Relaxed crystal structures

LiBiSe2 (Fdd2), relaxed in r2SCAN+D4:
{"group": "Fdd2", "cell": {"a": 8.164, "b": 11.576, "c": 8.211}, "sites": [["Bi", "8a", 0, 0, 0.025], ["Li", "8a", 0, 0, 0.5193], ["Se", "16b", 0.0003, 0.2531, 0.0075]]}

BiSeBr (Pmn21), relaxed in r2SCAN+D4:
{"group": "Pmn2_1", "cell": {"a": 4.262, "b": 7.454, "c": 5.874}, "sites": [["Bi", "2a", 0, 0.1851, 0.045], ["Se", "2a", 0, 0.0725, 0.5947], ["Br", "2a", 0, 0.5704, 0.3817]]}

BiSbSe3 (Pmn21), relaxed in r2SCAN+D4:
{"group": "Pmn2_1", "cell": {"a": 3.983, "b": 12.732, "c": 5.85}, "sites": [["Bi", "2a", 0, 0.0959, 0], ["Sb", "2a", 0, 0.6977, -0.0442], ["Se", "2a", 0, 0.0802, 0.4945], ["Se", "2a", 0, 0.7408, 0.5033], ["Se", "2a", 0, 0.436, 0.4377]]}

AgBiSe2 (Fdd2), relaxed in r2SCAN+D4:
{"group": "Fdd2", "cell": {"a": 8.258, "b": 11.648, "c": 8.308}, "sites": [["Bi", "8a", 0, 0, 0.022], ["Ag", "8a", 0, 0, 0.5426], ["Se", "16b", -0.0109, 0.2527, 0.0034]]}

AgBiSeS (Cc), relaxed in r2SCAN+D4:
{"group": "Ia", "cell": {"a": 5.974, "b": 11.452, "c": 5.586, "beta": 89.39}, "sites": [["Bi", "4a", 0.021, 0.8726, 0.022], ["Ag", "4a", 0.0648, 0.3826, 0.0286], ["Se", "4a", -0.0225, 0.1291, 0.0171], ["S", "4a", -0.0004, 0.626, -0.0026]]}

AgBiSeS (Pmn21), relaxed in r2SCAN+D4:
{"group": "Pmn2_1", "cell": {"a": 4.024, "b": 7.929, "c": 5.951}, "sites": [["Bi", "2a", 0, 0.1575, 0], ["Se", "2a", 0, 0.1336, 0.5389], ["S", "2a", 0, 0.6108, 0.5033], ["Ag", "2a", 0, 0.6247, 0.941]]}

AgBiSeS (Cmc21), relaxed in r2SCAN+D4:
{"group": "Cmc2_1", "cell": {"a": 4.092, "b": 16.27, "c": 6.233}, "sites": [["Ag", "4a", 0, 0.0839, 0.6], ["S", "4a", 0, 0.0674, 0.0071], ["Se", "4a", 0, 0.6818, 0.4757], ["Bi", "4a", 0, 0.6724, 0.0368]]}

LiBiSeS (Cmc21), relaxed in r2SCAN+D4:
{"group": "Cmc2_1", "cell": {"a": 4.076, "b": 16.19, "c": 5.966}, "sites": [["Li", "4a", 0, 0.0754, 0.605], ["S", "4a", 0, 0.0707, 0.0173], ["Se", "4a", 0, 0.676, 0.5265], ["Bi", "4a", 0, 0.6757, 0.0613]]}
